Relaxed structures: P4/nmm NaMgAs(001) on R3m GeTe(11-20)

4 cells of NaMgAs(001) on 3 of GeTe(11-20), with [100] along [1-10-1]; the film is strained by +4.2% and −2.1% in the plane and −0.3% along its normal. The learned potential PET-MAD placed the film on the substrate, for up to three pairs of terminations. DFT then relaxed up to 6 Å on each side of the interface, with the rest of the substrate held and the rest of the film rigid, and the same atoms of each slab alone.

The interface (24 As, 33 Ge, 24 Mg, 24 Na and 33 Te atoms), relaxed in r2SCAN+rVV10:
138
Lattice="4.3195 0 0 0.843 18.0058 0 0 0 56" pbc="T T F"
Te 4.105 2.761 6.809
Te 4.386 8.762 6.809
Te 4.667 14.764 6.809
Ge 4.02 0.068 7.078
Ge 4.301 6.07 7.078
Ge 4.582 12.072 7.078
Ge 2.08 2.937 8.689
Ge 2.361 8.939 8.689
Ge 2.642 14.941 8.689
Te 2.084 5.783 8.882
Te 2.365 11.785 8.882
Te 2.646 17.787 8.882
Te 4.142 2.795 11.075
Te 4.423 8.796 11.075
Te 4.704 14.798 11.075
Ge 4.233 0.078 11.154
Ge 4.514 6.08 11.154
Ge 4.795 12.082 11.154
Ge 2.281 2.988 13.139
Te 2.133 5.795 13.139
Ge 2.562 8.99 13.139
Te 2.414 11.797 13.139
Ge 2.843 14.992 13.139
Te 2.695 17.799 13.139
Te 4.152 2.794 15.227
Ge 4.582 5.989 15.227
Te 4.433 8.796 15.227
Ge 4.863 11.991 15.227
Te 4.714 14.798 15.227
Ge 5.144 17.993 15.227
Ge 2.281 2.988 17.316
Te 2.133 5.795 17.316
Ge 2.562 8.99 17.316
Te 2.414 11.797 17.316
Ge 2.843 14.992 17.316
Te 2.695 17.799 17.316
Te 4.152 2.794 19.404
Ge 4.582 5.989 19.404
Te 4.433 8.796 19.404
Ge 4.863 11.991 19.404
Te 4.714 14.798 19.404
Ge 5.144 17.993 19.404
Ge 2.281 2.988 21.492
Te 2.133 5.795 21.492
Ge 2.562 8.99 21.492
Te 2.414 11.797 21.492
Ge 2.843 14.992 21.492
Te 2.695 17.799 21.492
Ge 4.235 0.031 23.507
Ge 4.522 6.073 23.475
Te 4.446 8.799 23.517
Te 4.115 2.773 23.589
Te 4.728 14.771 23.575
Ge 4.834 11.999 23.717
Ge 2.464 9.067 25.627
Ge 2.161 2.882 25.737
Ge 2.823 14.859 25.664
Te 2.675 17.776 25.702
Te 2.105 5.789 25.762
Te 2.379 11.836 25.836
Te 4.399 8.823 27.54
Ge 4.065 0.035 27.569
Ge 4.348 6.187 27.559
Te 4.051 2.725 27.714
Te 4.727 14.805 27.668
Ge 4.737 12.253 28.359
Na 2.589 9.731 29.847
Na 2.8 15.348 29.875
Na 2.284 1.587 30.093
Na 2.579 5.587 30.127
As 0.879 12.583 30.923
As 0.991 17.267 31.128
As 0.61 8.014 31.254
As 0.409 3.658 31.358
Mg 3.008 12.603 32.517
Mg 0.921 14.931 32.51
Mg 0.719 10.316 32.581
Mg 3.171 17.186 32.681
Mg 0.278 1.404 32.757
Mg 0.517 5.868 32.821
Mg 2.772 8.081 32.772
Mg 2.564 3.639 32.864
As 2.887 10.465 34.142
As 3.09 14.822 34.062
As 2.443 1.326 34.3
As 2.682 5.9 34.353
Na 0.406 3.629 35.281
Na 0.617 8.13 35.281
Na 0.828 12.632 35.281
Na 1.038 17.133 35.281
Na 2.46 1.378 37.178
Na 2.671 5.879 37.178
Na 2.882 10.381 37.178
Na 3.092 14.882 37.178
As 0.406 3.628 38.234
As 0.617 8.13 38.234
As 0.828 12.631 38.234
As 1.039 17.133 38.234
Mg 0.3 1.378 39.751
Mg 2.566 3.629 39.771
Mg 0.511 5.879 39.751
Mg 2.776 8.13 39.771
Mg 0.722 10.381 39.751
Mg 2.987 12.632 39.771
Mg 0.932 14.882 39.751
Mg 3.198 17.133 39.771
As 2.46 1.378 41.288
As 2.671 5.879 41.288
As 2.882 10.381 41.288
As 3.092 14.882 41.288
Na 0.406 3.629 42.343
Na 0.617 8.13 42.343
Na 0.828 12.632 42.343
Na 1.038 17.133 42.343
Na 2.46 1.378 44.241
Na 2.671 5.879 44.241
Na 2.882 10.381 44.241
Na 3.092 14.882 44.241
As 0.4 3.63 45.262
As 0.61 8.131 45.262
As 0.821 12.633 45.262
As 1.032 17.134 45.262
Mg 0.288 1.377 46.766
Mg 2.556 3.629 46.783
Mg 0.499 5.878 46.766
Mg 2.767 8.131 46.783
Mg 0.71 10.38 46.766
Mg 2.978 12.632 46.783
Mg 0.92 14.881 46.766
Mg 3.189 17.134 46.783
As 2.45 1.38 48.317
As 2.661 5.882 48.317
As 2.872 10.383 48.317
As 3.082 14.885 48.317
Na 0.401 3.635 49.234
Na 0.611 8.136 49.234
Na 0.822 12.638 49.234
Na 1.033 17.139 49.234

The strained slab of P4/nmm NaMgAs(001) alone (24 As, 24 Mg and 24 Na atoms), relaxed in r2SCAN+rVV10:
72
Lattice="4.3195 0 0 0.843 18.0058 0 0 0 32" pbc="T T F"
Na 2.478 1.373 6.464
Na 2.689 5.874 6.464
Na 2.9 10.376 6.464
Na 3.111 14.877 6.464
As 0.422 3.621 7.397
As 0.632 8.122 7.397
As 0.843 12.624 7.397
As 1.054 17.125 7.397
Mg 0.316 1.37 8.938
Mg 0.527 5.871 8.938
Mg 0.738 10.373 8.938
Mg 0.949 14.874 8.938
Mg 2.581 3.621 8.962
Mg 2.792 8.122 8.962
Mg 3.003 12.624 8.962
Mg 3.214 17.125 8.962
As 2.476 1.37 10.47
As 2.687 5.871 10.47
As 2.897 10.373 10.47
As 3.108 14.874 10.47
Na 0.422 3.619 11.516
Na 0.633 8.12 11.516
Na 0.844 12.622 11.516
Na 1.055 17.123 11.516
Na 2.477 1.368 13.414
Na 2.687 5.87 13.414
Na 2.898 10.371 13.414
Na 3.109 14.873 13.414
As 0.423 3.619 14.469
As 0.633 8.12 14.469
As 0.844 12.621 14.469
As 1.055 17.123 14.469
Mg 0.317 1.368 15.986
Mg 2.582 3.619 16.006
Mg 0.527 5.87 15.986
Mg 2.792 8.121 16.006
Mg 0.738 10.371 15.986
Mg 3.003 12.622 16.006
Mg 0.949 14.873 15.986
Mg 3.214 17.123 16.006
As 2.477 1.368 17.523
As 2.687 5.87 17.523
As 2.898 10.371 17.523
As 3.109 14.872 17.523
Na 0.422 3.619 18.578
Na 0.633 8.12 18.578
Na 0.844 12.622 18.578
Na 1.055 17.123 18.578
Na 2.477 1.368 20.476
Na 2.687 5.87 20.476
Na 2.898 10.371 20.476
Na 3.109 14.873 20.476
As 0.416 3.62 21.497
As 0.626 8.121 21.497
As 0.837 12.623 21.497
As 1.048 17.124 21.497
Mg 0.304 1.367 23.002
Mg 2.573 3.62 23.018
Mg 0.515 5.869 23.002
Mg 2.783 8.121 23.018
Mg 0.726 10.37 23.002
Mg 2.994 12.623 23.018
Mg 0.937 14.872 23.002
Mg 3.205 17.124 23.018
As 2.466 1.371 24.553
As 2.677 5.872 24.553
As 2.888 10.374 24.553
As 3.098 14.875 24.553
Na 0.417 3.625 25.469
Na 0.628 8.127 25.469
Na 0.838 12.628 25.469
Na 1.049 17.129 25.469
